Relaxed structures from a DFT study of the reaction AsH* → As* + H* (decomposition of an adsorbed fragment; the group's H moves to a surface Si atom that is three or more bonds from its site) bridging neighbouring atoms of two dimers in one row (Si and Si) on otherwise clean Si(001)-2×1

They can include metastable forms and reference structures, such as a clean host or a free molecule. Learned potentials proposed many of the starting structures, and made any amorphous part.

A slab (AsH33Si112), relaxed in r2SCAN+rVV10 with the first 64 atoms held:
146
Lattice="15.3748 0 0 0 15.3748 0 0 0 22.5" pbc="T T F"
H 1.922 0.789 6
H 5.766 0.789 6
H 9.609 0.789 6
H 13.453 0.789 6
H 1.922 3.055 6
H 5.766 3.055 6
H 9.609 3.055 6
H 13.453 3.055 6
H 1.922 4.633 6
H 5.766 4.633 6
H 9.609 4.633 6
H 13.453 4.633 6
H 1.922 6.899 6
H 5.766 6.899 6
H 9.609 6.899 6
H 13.453 6.899 6
H 1.922 8.476 6
H 5.766 8.476 6
H 9.609 8.476 6
H 13.453 8.476 6
H 1.922 10.742 6
H 5.766 10.742 6
H 9.609 10.742 6
H 13.453 10.742 6
H 1.922 12.32 6
H 5.766 12.32 6
H 9.609 12.32 6
H 13.453 12.32 6
H 1.922 14.586 6
H 5.766 14.586 6
H 9.609 14.586 6
H 13.453 14.586 6
Si 1.922 1.922 6.968
Si 5.766 1.922 6.968
Si 9.609 1.922 6.968
Si 13.453 1.922 6.968
Si 1.922 5.766 6.968
Si 5.766 5.766 6.968
Si 9.609 5.766 6.968
Si 13.453 5.766 6.968
Si 1.922 9.609 6.968
Si 5.766 9.609 6.968
Si 9.609 9.609 6.968
Si 13.453 9.609 6.968
Si 1.922 13.453 6.968
Si 5.766 13.453 6.968
Si 9.609 13.453 6.968
Si 13.453 13.453 6.968
Si 0 1.922 8.327
Si 3.844 1.922 8.327
Si 7.687 1.922 8.327
Si 11.531 1.922 8.327
Si 0 5.766 8.327
Si 3.844 5.766 8.327
Si 7.687 5.766 8.327
Si 11.531 5.766 8.327
Si 0 9.609 8.327
Si 3.844 9.609 8.327
Si 7.687 9.609 8.327
Si 11.531 9.609 8.327
Si 0 13.453 8.327
Si 3.844 13.453 8.327
Si 7.687 13.453 8.327
Si 11.531 13.453 8.327
Si 3.903 3.844 9.684
Si 15.348 3.843 9.686
Si 7.668 3.853 9.697
Si 11.567 3.854 9.706
Si 3.857 7.68 9.673
Si 7.63 7.684 9.672
Si 11.579 7.671 9.661
Si 15.321 7.684 9.677
Si 3.901 11.54 9.667
Si 7.678 11.535 9.684
Si 11.617 11.545 9.666
Si 15.367 11.534 9.682
Si 3.865 15.37 9.697
Si 7.624 15.371 9.695
Si 11.519 15.368 9.709
Si 15.302 15.373 9.686
Si 1.945 3.838 10.939
Si 1.898 7.688 10.939
Si 9.613 7.666 10.887
Si 1.959 11.534 10.939
Si 9.67 11.598 10.913
Si 1.884 15.372 10.942
Si 9.613 3.879 11.004
Si 9.551 15.347 11.001
Si 5.789 3.839 11.148
Si 13.469 3.834 11.148
Si 5.732 7.673 11.114
Si 13.441 7.68 11.132
Si 13.496 11.542 11.133
Si 5.778 11.56 11.111
Si 13.412 15.363 11.15
Si 5.745 15.353 11.167
Si 9.718 9.616 12.091
Si 1.914 1.919 12.27
Si 9.58 1.93 12.289
Si 1.913 5.763 12.259
Si 9.567 5.844 12.349
Si 1.944 9.61 12.265
Si 1.916 13.452 12.273
Si 9.554 13.427 12.376
Si 13.46 5.761 12.55
Si 5.731 9.62 12.454
Si 13.493 9.609 12.515
Si 5.756 1.915 12.556
Si 13.439 1.911 12.561
Si 5.738 5.769 12.552
Si 5.789 13.428 12.599
Si 13.433 13.445 12.569
Si 7.859 9.647 13.42
Si 11.461 9.736 13.72
Si 0.098 1.807 13.81
Si 7.767 1.789 13.829
Si 3.729 2.024 13.805
Si 11.397 1.972 13.801
Si 3.717 5.652 13.799
Si 11.446 5.652 13.841
Si 0.11 5.87 13.804
Si 0.126 9.504 13.79
Si 3.762 9.721 13.804
Si 3.736 13.335 13.803
Si 0.098 13.555 13.809
Si 7.712 5.876 13.894
Si 11.417 13.293 13.852
Si 7.779 13.381 13.951
Si 0.987 3.835 14.539
Si 2.86 7.694 14.527
Si 10.678 7.724 14.514
Si 0.998 11.532 14.54
Si 2.858 15.364 14.542
Si 8.635 3.826 14.577
Si 10.512 15.308 14.552
Si 8.354 7.944 14.933
Si 8.49 11.285 14.953
Si 10.863 3.811 15.218
Si 8.298 15.325 15.249
Si 3.21 3.839 15.267
Si 0.637 7.693 15.255
Si 10.894 11.448 15.269
Si 3.223 11.528 15.27
Si 0.635 15.368 15.262
H 6.35 9.588 16.202
As 7.792 9.601 16.714

A slab (AsH33Si112), relaxed in r2SCAN+rVV10 with the first 64 atoms held:
146
Lattice="15.3748 0 0 0 15.3748 0 0 0 22.5" pbc="T T F"
H 1.922 0.789 6
H 5.766 0.789 6
H 9.609 0.789 6
H 13.453 0.789 6
H 1.922 3.055 6
H 5.766 3.055 6
H 9.609 3.055 6
H 13.453 3.055 6
H 1.922 4.633 6
H 5.766 4.633 6
H 9.609 4.633 6
H 13.453 4.633 6
H 1.922 6.899 6
H 5.766 6.899 6
H 9.609 6.899 6
H 13.453 6.899 6
H 1.922 8.476 6
H 5.766 8.476 6
H 9.609 8.476 6
H 13.453 8.476 6
H 1.922 10.742 6
H 5.766 10.742 6
H 9.609 10.742 6
H 13.453 10.742 6
H 1.922 12.32 6
H 5.766 12.32 6
H 9.609 12.32 6
H 13.453 12.32 6
H 1.922 14.586 6
H 5.766 14.586 6
H 9.609 14.586 6
H 13.453 14.586 6
Si 1.922 1.922 6.968
Si 5.766 1.922 6.968
Si 9.609 1.922 6.968
Si 13.453 1.922 6.968
Si 1.922 5.766 6.968
Si 5.766 5.766 6.968
Si 9.609 5.766 6.968
Si 13.453 5.766 6.968
Si 1.922 9.609 6.968
Si 5.766 9.609 6.968
Si 9.609 9.609 6.968
Si 13.453 9.609 6.968
Si 1.922 13.453 6.968
Si 5.766 13.453 6.968
Si 9.609 13.453 6.968
Si 13.453 13.453 6.968
Si 0 1.922 8.327
Si 3.844 1.922 8.327
Si 7.687 1.922 8.327
Si 11.531 1.922 8.327
Si 0 5.766 8.327
Si 3.844 5.766 8.327
Si 7.687 5.766 8.327
Si 11.531 5.766 8.327
Si 0 9.609 8.327
Si 3.844 9.609 8.327
Si 7.687 9.609 8.327
Si 11.531 9.609 8.327
Si 0 13.453 8.327
Si 3.844 13.453 8.327
Si 7.687 13.453 8.327
Si 11.531 13.453 8.327
Si 15.313 0.001 9.676
Si 3.906 3.846 9.69
Si 7.666 3.845 9.695
Si 15.34 3.844 9.694
Si 11.557 3.852 9.712
Si 3.861 7.679 9.674
Si 7.651 7.693 9.69
Si 11.583 7.674 9.666
Si 15.329 7.683 9.674
Si 3.896 11.54 9.667
Si 7.663 11.535 9.671
Si 11.605 11.545 9.666
Si 15.361 11.531 9.682
Si 3.867 15.372 9.692
Si 7.626 15.367 9.693
Si 11.526 15.365 9.701
Si 1.89 0.003 10.938
Si 1.943 3.844 10.94
Si 1.902 7.684 10.941
Si 9.638 7.663 10.925
Si 1.954 11.532 10.939
Si 9.646 11.573 10.898
Si 9.599 3.878 11.007
Si 9.562 15.354 10.993
Si 13.424 0.007 11.129
Si 5.737 7.662 11.114
Si 13.455 7.665 11.126
Si 13.482 11.522 11.132
Si 5.774 11.552 11.112
Si 5.794 3.85 11.158
Si 13.456 3.852 11.161
Si 5.744 15.366 11.162
Si 9.729 9.64 12.137
Si 1.912 1.922 12.267
Si 9.573 1.923 12.296
Si 1.913 5.763 12.271
Si 1.947 9.61 12.264
Si 9.521 13.404 12.339
Si 1.916 13.455 12.262
Si 9.592 5.815 12.357
Si 5.727 9.606 12.449
Si 13.503 9.59 12.516
Si 13.485 13.453 12.519
Si 5.757 1.921 12.562
Si 13.442 1.914 12.556
Si 5.774 5.777 12.579
Si 13.419 5.772 12.58
Si 5.762 13.439 12.579
Si 7.845 9.593 13.431
Si 0.098 1.813 13.805
Si 7.772 1.819 13.832
Si 3.725 2.029 13.805
Si 11.405 1.991 13.807
Si 3.732 5.653 13.799
Si 11.385 5.803 13.847
Si 0.094 5.876 13.803
Si 11.505 9.417 13.769
Si 0.132 9.489 13.794
Si 3.761 9.713 13.8
Si 3.723 13.344 13.801
Si 11.463 13.422 13.773
Si 0.113 13.562 13.808
Si 7.759 5.93 13.925
Si 7.746 13.434 13.927
Si 2.841 0 14.54
Si 0.98 3.847 14.536
Si 2.864 7.685 14.533
Si 10.631 11.403 14.523
Si 0.994 11.524 14.532
Si 8.649 3.862 14.587
Si 10.45 15.366 14.56
Si 8.294 11.307 14.933
Si 8.523 7.974 14.968
Si 10.87 3.868 15.134
Si 10.916 7.682 15.228
Si 0.618 0.002 15.274
Si 3.204 3.843 15.263
Si 0.642 7.684 15.263
Si 3.219 11.527 15.259
Si 8.248 15.345 15.269
H 6.353 9.609 16.239
As 7.803 9.625 16.731

A slab (AsH33Si112), relaxed in r2SCAN+rVV10 with the first 64 atoms held:
146
Lattice="15.3748 0 0 0 15.3748 0 0 0 22.5" pbc="T T F"
H 1.922 0.789 6
H 5.766 0.789 6
H 9.609 0.789 6
H 13.453 0.789 6
H 1.922 3.055 6
H 5.766 3.055 6
H 9.609 3.055 6
H 13.453 3.055 6
H 1.922 4.633 6
H 5.766 4.633 6
H 9.609 4.633 6
H 13.453 4.633 6
H 1.922 6.899 6
H 5.766 6.899 6
H 9.609 6.899 6
H 13.453 6.899 6
H 1.922 8.476 6
H 5.766 8.476 6
H 9.609 8.476 6
H 13.453 8.476 6
H 1.922 10.742 6
H 5.766 10.742 6
H 9.609 10.742 6
H 13.453 10.742 6
H 1.922 12.32 6
H 5.766 12.32 6
H 9.609 12.32 6
H 13.453 12.32 6
H 1.922 14.586 6
H 5.766 14.586 6
H 9.609 14.586 6
H 13.453 14.586 6
Si 1.922 1.922 6.968
Si 5.766 1.922 6.968
Si 9.609 1.922 6.968
Si 13.453 1.922 6.968
Si 1.922 5.766 6.968
Si 5.766 5.766 6.968
Si 9.609 5.766 6.968
Si 13.453 5.766 6.968
Si 1.922 9.609 6.968
Si 5.766 9.609 6.968
Si 9.609 9.609 6.968
Si 13.453 9.609 6.968
Si 1.922 13.453 6.968
Si 5.766 13.453 6.968
Si 9.609 13.453 6.968
Si 13.453 13.453 6.968
Si 0 1.922 8.327
Si 3.844 1.922 8.327
Si 7.687 1.922 8.327
Si 11.531 1.922 8.327
Si 0 5.766 8.327
Si 3.844 5.766 8.327
Si 7.687 5.766 8.327
Si 11.531 5.766 8.327
Si 0 9.609 8.327
Si 3.844 9.609 8.327
Si 7.687 9.609 8.327
Si 11.531 9.609 8.327
Si 0 13.453 8.327
Si 3.844 13.453 8.327
Si 7.687 13.453 8.327
Si 11.531 13.453 8.327
Si 15.307 0 9.682
Si 3.905 3.845 9.688
Si 7.666 3.847 9.694
Si 15.342 3.844 9.691
Si 11.559 3.853 9.709
Si 3.859 7.68 9.674
Si 7.64 7.685 9.678
Si 11.578 7.671 9.664
Si 15.324 7.683 9.677
Si 3.9 11.541 9.667
Si 7.671 11.537 9.676
Si 11.61 11.546 9.665
Si 15.366 11.534 9.682
Si 3.867 15.371 9.695
Si 7.628 15.369 9.695
Si 11.522 15.366 9.705
Si 1.888 0.001 10.94
Si 1.943 3.843 10.939
Si 9.619 7.649 10.903
Si 1.899 7.686 10.94
Si 1.958 11.533 10.94
Si 9.657 11.576 10.903
Si 9.601 3.872 11.004
Si 9.558 15.344 11.001
Si 13.417 0.003 11.14
Si 5.736 7.668 11.114
Si 13.445 7.673 11.13
Si 13.489 11.535 11.13
Si 5.777 11.559 11.111
Si 5.793 3.846 11.155
Si 13.46 3.848 11.156
Si 5.747 15.364 11.166
Si 9.731 9.613 12.095
Si 1.912 1.922 12.268
Si 9.58 1.92 12.291
Si 1.913 5.764 12.266
Si 1.949 9.61 12.266
Si 1.918 13.454 12.267
Si 9.584 5.815 12.353
Si 5.737 9.615 12.449
Si 9.542 13.405 12.355
Si 13.505 9.604 12.512
Si 13.463 13.452 12.542
Si 5.76 1.921 12.564
Si 13.438 1.918 12.56
Si 5.762 5.775 12.569
Si 13.435 5.77 12.571
Si 5.778 13.438 12.59
Si 7.866 9.624 13.416
Si 11.469 9.594 13.701
Si 0.097 1.815 13.806
Si 7.778 1.816 13.835
Si 3.726 2.029 13.805
Si 11.402 2.01 13.811
Si 3.727 5.654 13.798
Si 11.403 5.723 13.84
Si 0.101 5.877 13.805
Si 0.133 9.499 13.793
Si 3.768 9.717 13.801
Si 3.731 13.345 13.802
Si 11.439 13.398 13.803
Si 0.108 13.56 13.808
Si 7.744 5.904 13.914
Si 7.768 13.418 13.941
Si 0.983 3.845 14.538
Si 2.867 7.691 14.53
Si 1 11.53 14.535
Si 2.846 15.373 14.541
Si 10.489 -0.001 14.566
Si 8.666 3.852 14.587
Si 10.801 7.721 14.914
Si 10.749 11.458 14.909
Si 8.425 7.972 14.956
Si 8.363 11.298 14.951
Si 10.886 3.851 15.21
Si 0.622 0.002 15.265
Si 3.207 3.844 15.264
Si 0.644 7.691 15.26
Si 3.225 11.529 15.26
Si 8.283 15.346 15.261
H 6.323 9.606 16.219
As 7.766 9.618 16.727

A slab (AsH36Si112, net moment 1 μB), relaxed in r2SCAN+rVV10 with the first 64 atoms held:
149
Lattice="15.3748 0 0 0 15.3748 0 0 0 22.5" pbc="T T F"
H 1.922 0.789 6
H 5.766 0.789 6
H 9.609 0.789 6
H 13.453 0.789 6
H 1.922 3.055 6
H 5.766 3.055 6
H 9.609 3.055 6
H 13.453 3.055 6
H 1.922 4.633 6
H 5.766 4.633 6
H 9.609 4.633 6
H 13.453 4.633 6
H 1.922 6.899 6
H 5.766 6.899 6
H 9.609 6.899 6
H 13.453 6.899 6
H 1.922 8.476 6
H 5.766 8.476 6
H 9.609 8.476 6
H 13.453 8.476 6
H 1.922 10.742 6
H 5.766 10.742 6
H 9.609 10.742 6
H 13.453 10.742 6
H 1.922 12.32 6
H 5.766 12.32 6
H 9.609 12.32 6
H 13.453 12.32 6
H 1.922 14.586 6
H 5.766 14.586 6
H 9.609 14.586 6
H 13.453 14.586 6
Si 1.922 1.922 6.968
Si 5.766 1.922 6.968
Si 9.609 1.922 6.968
Si 13.453 1.922 6.968
Si 1.922 5.766 6.968
Si 5.766 5.766 6.968
Si 9.609 5.766 6.968
Si 13.453 5.766 6.968
Si 1.922 9.609 6.968
Si 5.766 9.609 6.968
Si 9.609 9.609 6.968
Si 13.453 9.609 6.968
Si 1.922 13.453 6.968
Si 5.766 13.453 6.968
Si 9.609 13.453 6.968
Si 13.453 13.453 6.968
Si 0 1.922 8.327
Si 3.844 1.922 8.327
Si 7.687 1.922 8.327
Si 11.531 1.922 8.327
Si 0 5.766 8.327
Si 3.844 5.766 8.327
Si 7.687 5.766 8.327
Si 11.531 5.766 8.327
Si 0 9.609 8.327
Si 3.844 9.609 8.327
Si 7.687 9.609 8.327
Si 11.531 9.609 8.327
Si 0 13.453 8.327
Si 3.844 13.453 8.327
Si 7.687 13.453 8.327
Si 11.531 13.453 8.327
Si 3.873 0 9.696
Si 15.326 0.002 9.685
Si 3.907 3.845 9.686
Si 7.673 3.846 9.697
Si 11.566 3.85 9.706
Si 15.352 3.842 9.689
Si 3.844 7.677 9.666
Si 7.648 7.688 9.679
Si 11.566 7.688 9.681
Si 15.331 7.685 9.676
Si 3.875 11.541 9.654
Si 7.665 11.529 9.673
Si 11.583 11.529 9.684
Si 15.347 11.533 9.669
Si 7.649 15.373 9.699
Si 11.541 15.37 9.701
Si 1.951 3.841 10.943
Si 1.934 11.537 10.923
Si 9.62 11.536 10.95
Si 1.906 0 10.957
Si 9.612 3.853 11.002
Si 1.902 7.688 10.956
Si 9.604 7.672 10.952
Si 9.587 15.364 11.005
Si 13.438 0.012 11.134
Si 13.472 3.838 11.147
Si 5.728 7.649 11.081
Si 13.453 7.672 11.124
Si 13.48 11.54 11.126
Si 5.756 11.572 11.075
Si 5.76 0.008 11.154
Si 5.794 3.841 11.151
Si 1.908 9.626 12.249
Si 9.735 9.603 12.24
Si 1.924 1.927 12.284
Si 9.604 1.921 12.328
Si 1.92 5.76 12.275
Si 9.614 5.793 12.32
Si 1.897 13.443 12.256
Si 9.594 13.416 12.315
Si 5.673 9.611 12.372
Si 13.45 5.76 12.548
Si 13.533 9.603 12.499
Si 5.785 13.443 12.548
Si 13.491 13.466 12.526
Si 5.773 1.929 12.574
Si 13.441 1.919 12.565
Si 5.749 5.775 12.554
Si 7.709 9.608 13.507
Si 11.532 9.601 13.741
Si 0.1 1.821 13.81
Si 7.793 1.843 13.835
Si 3.741 2.044 13.82
Si 11.422 2.025 13.839
Si 3.732 5.638 13.816
Si 11.428 5.698 13.804
Si 7.761 5.836 13.84
Si 0.102 5.858 13.801
Si 0.15 9.555 13.788
Si 3.744 9.648 13.751
Si 3.739 13.418 13.75
Si 11.465 13.44 13.756
Si 0.133 13.507 13.795
Si 7.792 13.472 13.856
Si 2.82 0.036 14.541
Si 2.82 7.65 14.524
Si 10.557 0.02 14.624
Si 0.988 3.839 14.555
Si 8.661 3.844 14.664
Si 8.536 11.433 14.826
Si 8.58 7.819 14.864
Si 10.953 7.687 14.956
Si 0.668 11.53 14.97
Si 3.073 11.535 15.001
Si 10.909 11.504 14.956
Si 10.922 3.876 15.246
Si 0.609 7.702 15.219
Si 0.608 15.356 15.227
Si 8.314 15.351 15.236
Si 3.216 3.841 15.288
As 7.4 9.616 15.914
H 11.387 7.744 16.382
H 0.165 11.52 16.376
H 3.648 11.525 16.376
H 11.348 11.488 16.38

A slab (AsH33Si112), relaxed in r2SCAN+rVV10 with the first 64 atoms held:
146
Lattice="15.3748 0 0 0 15.3748 0 0 0 22.5" pbc="T T F"
H 1.922 0.789 6
H 5.766 0.789 6
H 9.609 0.789 6
H 13.453 0.789 6
H 1.922 3.055 6
H 5.766 3.055 6
H 9.609 3.055 6
H 13.453 3.055 6
H 1.922 4.633 6
H 5.766 4.633 6
H 9.609 4.633 6
H 13.453 4.633 6
H 1.922 6.899 6
H 5.766 6.899 6
H 9.609 6.899 6
H 13.453 6.899 6
H 1.922 8.476 6
H 5.766 8.476 6
H 9.609 8.476 6
H 13.453 8.476 6
H 1.922 10.742 6
H 5.766 10.742 6
H 9.609 10.742 6
H 13.453 10.742 6
H 1.922 12.32 6
H 5.766 12.32 6
H 9.609 12.32 6
H 13.453 12.32 6
H 1.922 14.586 6
H 5.766 14.586 6
H 9.609 14.586 6
H 13.453 14.586 6
Si 1.922 1.922 6.968
Si 5.766 1.922 6.968
Si 9.609 1.922 6.968
Si 13.453 1.922 6.968
Si 1.922 5.766 6.968
Si 5.766 5.766 6.968
Si 9.609 5.766 6.968
Si 13.453 5.766 6.968
Si 1.922 9.609 6.968
Si 5.766 9.609 6.968
Si 9.609 9.609 6.968
Si 13.453 9.609 6.968
Si 1.922 13.453 6.968
Si 5.766 13.453 6.968
Si 9.609 13.453 6.968
Si 13.453 13.453 6.968
Si 0 1.922 8.327
Si 3.844 1.922 8.327
Si 7.687 1.922 8.327
Si 11.531 1.922 8.327
Si 0 5.766 8.327
Si 3.844 5.766 8.327
Si 7.687 5.766 8.327
Si 11.531 5.766 8.327
Si 0 9.609 8.327
Si 3.844 9.609 8.327
Si 7.687 9.609 8.327
Si 11.531 9.609 8.327
Si 0 13.453 8.327
Si 3.844 13.453 8.327
Si 7.687 13.453 8.327
Si 11.531 13.453 8.327
Si 7.637 -0.001 9.688
Si 15.326 0 9.686
Si 3.911 3.844 9.684
Si 7.67 3.847 9.691
Si 11.575 3.85 9.698
Si 15.358 3.842 9.683
Si 3.841 7.676 9.666
Si 7.649 7.687 9.681
Si 11.556 7.687 9.687
Si 15.322 7.686 9.684
Si 3.875 11.542 9.659
Si 7.675 11.531 9.68
Si 11.59 11.53 9.685
Si 15.348 11.533 9.673
Si 3.874 15.372 9.698
Si 11.542 15.372 9.696
Si 1.955 3.839 10.937
Si 1.933 11.534 10.932
Si 9.617 3.862 10.982
Si 1.898 7.687 10.959
Si 9.597 7.702 10.969
Si 9.635 11.547 10.957
Si 1.906 15.371 10.959
Si 9.576 15.359 10.974
Si 13.434 0.001 11.134
Si 13.479 3.839 11.136
Si 5.728 7.646 11.077
Si 13.439 7.685 11.137
Si 13.484 11.538 11.133
Si 5.76 11.569 11.078
Si 5.798 3.835 11.152
Si 5.762 15.366 11.157
Si 1.929 1.926 12.277
Si 9.603 1.921 12.282
Si 1.927 5.755 12.27
Si 9.619 5.8 12.32
Si 1.903 9.624 12.263
Si 9.744 9.631 12.283
Si 1.899 13.439 12.27
Si 9.599 13.44 12.321
Si 5.676 9.606 12.368
Si 13.451 1.919 12.547
Si 13.463 5.755 12.539
Si 13.491 9.613 12.526
Si 13.462 13.462 12.539
Si 5.775 1.915 12.57
Si 5.752 5.771 12.553
Si 5.81 13.431 12.568
Si 7.704 9.611 13.508
Si 0.104 1.825 13.803
Si 7.8 1.783 13.83
Si 3.744 2.041 13.818
Si 11.422 2 13.799
Si 3.735 5.634 13.814
Si 11.448 5.687 13.802
Si 7.762 5.842 13.849
Si 0.109 5.854 13.798
Si 0.124 9.544 13.787
Si 3.752 9.645 13.751
Si 11.512 9.731 13.811
Si 11.454 13.33 13.802
Si 3.753 13.414 13.755
Si 0.111 13.514 13.792
Si 7.824 13.426 13.886
Si 2.822 0.031 14.528
Si 1 3.838 14.546
Si 2.825 7.649 14.517
Si 10.551 15.338 14.54
Si 8.706 3.812 14.568
Si 8.735 11.41 14.839
Si 10.951 7.715 14.853
Si 8.61 7.825 14.855
Si 0.687 11.528 14.896
Si 3.07 11.531 14.997
Si 10.924 3.841 15.213
Si 0.616 7.695 15.211
Si 0.612 15.361 15.215
Si 3.225 3.839 15.291
Si 11.055 11.527 15.301
Si 8.336 15.323 15.26
As 7.461 9.647 15.888
H 3.634 11.519 16.376

A slab (AsH33Si112), relaxed in r2SCAN+rVV10 with the first 64 atoms held:
146
Lattice="15.3748 0 0 0 15.3748 0 0 0 22.5" pbc="T T F"
H 1.922 0.789 6
H 5.766 0.789 6
H 9.609 0.789 6
H 13.453 0.789 6
H 1.922 3.055 6
H 5.766 3.055 6
H 9.609 3.055 6
H 13.453 3.055 6
H 1.922 4.633 6
H 5.766 4.633 6
H 9.609 4.633 6
H 13.453 4.633 6
H 1.922 6.899 6
H 5.766 6.899 6
H 9.609 6.899 6
H 13.453 6.899 6
H 1.922 8.476 6
H 5.766 8.476 6
H 9.609 8.476 6
H 13.453 8.476 6
H 1.922 10.742 6
H 5.766 10.742 6
H 9.609 10.742 6
H 13.453 10.742 6
H 1.922 12.32 6
H 5.766 12.32 6
H 9.609 12.32 6
H 13.453 12.32 6
H 1.922 14.586 6
H 5.766 14.586 6
H 9.609 14.586 6
H 13.453 14.586 6
Si 1.922 1.922 6.968
Si 5.766 1.922 6.968
Si 9.609 1.922 6.968
Si 13.453 1.922 6.968
Si 1.922 5.766 6.968
Si 5.766 5.766 6.968
Si 9.609 5.766 6.968
Si 13.453 5.766 6.968
Si 1.922 9.609 6.968
Si 5.766 9.609 6.968
Si 9.609 9.609 6.968
Si 13.453 9.609 6.968
Si 1.922 13.453 6.968
Si 5.766 13.453 6.968
Si 9.609 13.453 6.968
Si 13.453 13.453 6.968
Si 0 1.922 8.327
Si 3.844 1.922 8.327
Si 7.687 1.922 8.327
Si 11.531 1.922 8.327
Si 0 5.766 8.327
Si 3.844 5.766 8.327
Si 7.687 5.766 8.327
Si 11.531 5.766 8.327
Si 0 9.609 8.327
Si 3.844 9.609 8.327
Si 7.687 9.609 8.327
Si 11.531 9.609 8.327
Si 0 13.453 8.327
Si 3.844 13.453 8.327
Si 7.687 13.453 8.327
Si 11.531 13.453 8.327
Si 15.319 -0.001 9.679
Si 7.663 3.845 9.682
Si 11.545 3.847 9.694
Si 15.346 3.846 9.69
Si 3.909 3.852 9.697
Si 3.879 7.676 9.66
Si 7.666 7.686 9.684
Si 11.556 7.689 9.675
Si 15.324 7.687 9.671
Si 3.878 11.536 9.668
Si 7.679 11.534 9.676
Si 11.569 11.533 9.681
Si 15.343 11.531 9.689
Si 3.886 15.372 9.704
Si 7.645 15.373 9.693
Si 11.536 15.368 9.695
Si 1.915 7.685 10.911
Si 1.898 15.372 10.941
Si 1.939 3.843 10.958
Si 9.594 3.866 10.987
Si 9.62 7.693 10.97
Si 1.931 11.532 10.957
Si 9.627 11.531 10.969
Si 9.583 15.349 10.987
Si 13.45 3.835 11.121
Si 5.754 7.65 11.097
Si 13.446 7.695 11.114
Si 13.459 11.545 11.13
Si 5.771 11.571 11.078
Si 13.435 15.366 11.128
Si 5.803 3.845 11.157
Si 5.773 15.369 11.176
Si 1.934 1.913 12.285
Si 9.554 1.92 12.276
Si 1.994 5.795 12.268
Si 9.591 5.793 12.325
Si 1.993 9.577 12.265
Si 9.756 9.613 12.28
Si 9.59 13.426 12.332
Si 1.931 13.458 12.288
Si 5.714 9.622 12.378
Si 13.456 1.915 12.527
Si 13.391 5.765 12.499
Si 13.388 9.615 12.513
Si 5.819 1.927 12.578
Si 5.83 5.772 12.572
Si 5.818 13.425 12.58
Si 13.435 13.459 12.552
Si 7.74 9.611 13.514
Si 0.045 5.752 13.731
Si 0.047 9.649 13.723
Si 0.098 1.804 13.804
Si 11.429 1.913 13.765
Si 3.772 2.021 13.798
Si 3.79 5.694 13.787
Si 11.428 5.911 13.828
Si 3.798 9.686 13.774
Si 11.435 13.305 13.831
Si 3.772 13.351 13.797
Si 0.093 13.574 13.81
Si 7.831 1.92 13.862
Si 7.83 5.793 13.9
Si 11.445 9.617 13.869
Si 7.824 13.414 13.904
Si 2.887 -0.001 14.544
Si 1.067 3.801 14.515
Si 10.496 3.902 14.541
Si 0.969 7.704 14.531
Si 1.085 11.588 14.514
Si 10.487 15.305 14.547
Si 3.318 7.694 14.939
Si 8.716 7.814 14.864
Si 8.72 11.401 14.873
Si 0.655 0.002 15.249
Si 8.297 3.848 15.202
Si 3.268 3.861 15.221
Si 3.292 11.512 15.224
Si 8.286 15.365 15.203
Si 11.048 7.74 15.282
Si 11.049 11.483 15.293
As 7.476 9.606 15.878
H 3.583 7.707 16.406
